RbAuTeSe2 (C2/c)

RbAuTeSe2 was built from CsAuTeSe2 (C2/c; itself a constructed crystal) by replacing Cs by Rb.

Method
VASP relaxed the cell in PBEsol, with PBE PAW potentials (Se, Rb_sv, Te, Au), a 450 eV cutoff, Gaussian smearing of 0.02 eV. That geometry also served for the hybrid HSE06 (VASP). A copy was also relaxed with the machine-learned potential PET-OMat-S+D3(BJ) and r2SCAN (VASP).

Computing times, on virtual CPUs of a shared AMD EPYC server
Method | k-points | One run
PBEsol (VASP) | 4×4×4 | 3.7 min on 1 CPU
r2SCAN (VASP) | 4×4×4 | 4.5 min on 2 CPUs
OFR2 (VASP) | 4×4×4 | 9.2 min on 4 CPUs
HSE06 (VASP) | 3×3×3 | 8.3 min on 12 CPUs
HSE12 (VASP) | 3×3×3 | 7.7 min on 16 CPUs
PET-OMat-S+D3(BJ) | n/a | under 1 s on 1 CPU
One run is the wall time to compute the 10-atom cell from scratch, at fixed geometry with those k-points, plus any analysis of its bands, orbitals and charges, which differs between methods. Semilocal runs correct the energies, forces and stresses of HSE06 (VASP) and HSE12 (VASP) for a coarse k-mesh, and a single run's time leaves them out.

Spin-orbit coupling is left out of the properties listed below, though the crystal holds Te. The HSE06 k-mesh is coarse, which can put its gap about 0.05 eV off.

Structure
The crystal is monoclinic, C2/c (No. 15), with a = 6.770 Å, b = 12.180 Å, c = 7.563 Å, β = 104.7°. Its sites are Se 8f (0.270, 0.0785, 0.449); Te 4e (0, 0.2140, 1/4); Rb 4e (0, 0.1511, 3/4); Au 4e (0, 0.5644, 1/4).

Properties
Property | PBEsol | HSE06 | PET-OMat-S+D3(BJ) | r2SCAN
Band gap (eV) | 0.53 | 1.19 | n/a | 1.28
Formation energy (eV/atom) | −0.425 | n/a | −0.439 | n/a
Volume per atom (Å³) | 30.17 | n/a | 30.20 | 32.89
Bulk modulus (GPa) | 20 | n/a | 22 | 15
Harmonic-mean electron mass (m_e) | 0.272 | 0.272 | n/a | n/a
Harmonic-mean hole mass (m_e) | 0.53 | 0.54 | n/a | n/a
Shear modulus (GPa) | 9 | n/a | 10 | 5

In PBEsol the gap is indirect; the valence edge is mainly Se p and Te p; the conduction edge is mainly Se p, Au d and Te p. The hybrid HSE12 in the program VASP disagrees on the band gap, giving 2.22 eV. Local-orbital PBEsol+D3 in the program SIESTA disagrees on the band gap, giving 0.20 eV.

Stability
At 0 K, PBEsol finds no imaginary vibration at the zone centre.